Computed properties of Cs3TaS2Po2 (Fmm2)

Cs3TaS2Po2 was built from Rb3TaSe2Po2 (Fmm2; itself a constructed crystal) by replacing Rb by Cs, then replacing Se by S.

The geometry is from HSE06 (our DFT code, 600 eV cutoff) under symmetry constraints. Values from r2SCAN (our DFT code), mBEEF (VASP) and the hybrid revM06 (VASP) follow a separate relaxation.

Computing times, on virtual CPUs of a shared AMD EPYC server
Method | k-points | One run
HSE06 (our DFT code) | 4×4×4 | 2.7 min on 6 CPUs
r2SCAN (our DFT code) | 4×4×4 | 2.2 min on 1 CPU
mBEEF (VASP) | 4×4×4 | not given
revM06 (VASP) | 2×2×2 | not given
One run is the wall time to compute the 8-atom cell from scratch, at fixed geometry with those k-points, plus any analysis of its bands, orbitals and charges, which differs between methods. Semilocal runs correct the energies, forces and stresses of revM06 (VASP) for a coarse k-mesh, and a single run's time leaves them out.

The formation energy's elemental references include the S8 molecule. Spin-orbit coupling splits the 6p bands of Po by 2 eV or more, so the gaps, masses and densities of states of a method without it are rough. mBEEF is a meta-GGA that was fitted to molecules, solids and adsorption together. mBEEF typically makes a semiconductor's gap 0.5 eV too narrow. revM06 is a global hybrid meta-GGA of the Minnesota family, with many parameters that were fitted to molecules. revM06 typically makes a semiconductor's gap 1.3 eV too wide.

The crystal is orthorhombic (Fmm2). Its primitive cell in extended XYZ format, in Å:
8
Lattice="0 6.4754 4.6649 6.1597 0 4.6649 6.1597 6.4754 0" pbc="T T T"
S 7.975 6.475 3.155
S 4.344 6.475 3.155
Cs 6.16 6.475 0.136
Cs 3.08 3.238 3.639
Cs 9.239 9.713 8.304
Ta 6.16 6.475 4.459
Po 6.16 4.205 5.996
Po 6.16 8.746 5.996

At 0 K, HSE06 finds no imaginary vibration at the zone centre.

Property | HSE06 | r2SCAN | mBEEF | revM06
Band gap (eV) | 2.40 | 2.00 | 1.96 | 3.84
Formation energy (eV/atom) | −1.086 | −1.166 | −1.066 | n/a
Volume per atom (Å³) | 46.52 | 45.89 | 47.40 | 44.58
Harmonic-mean electron mass (m_e) | n/a | 0.996 | 1.007 | n/a
Highest TO phonon at Γ (cm⁻¹) | 444 | 436 | n/a | n/a

In HSE06 the gap is nearly direct. The machine-learned potential PET-MAD-S 1.6 has no result, as it shrinks the cell's volume by over 3%, and such a cell with this element isn't given.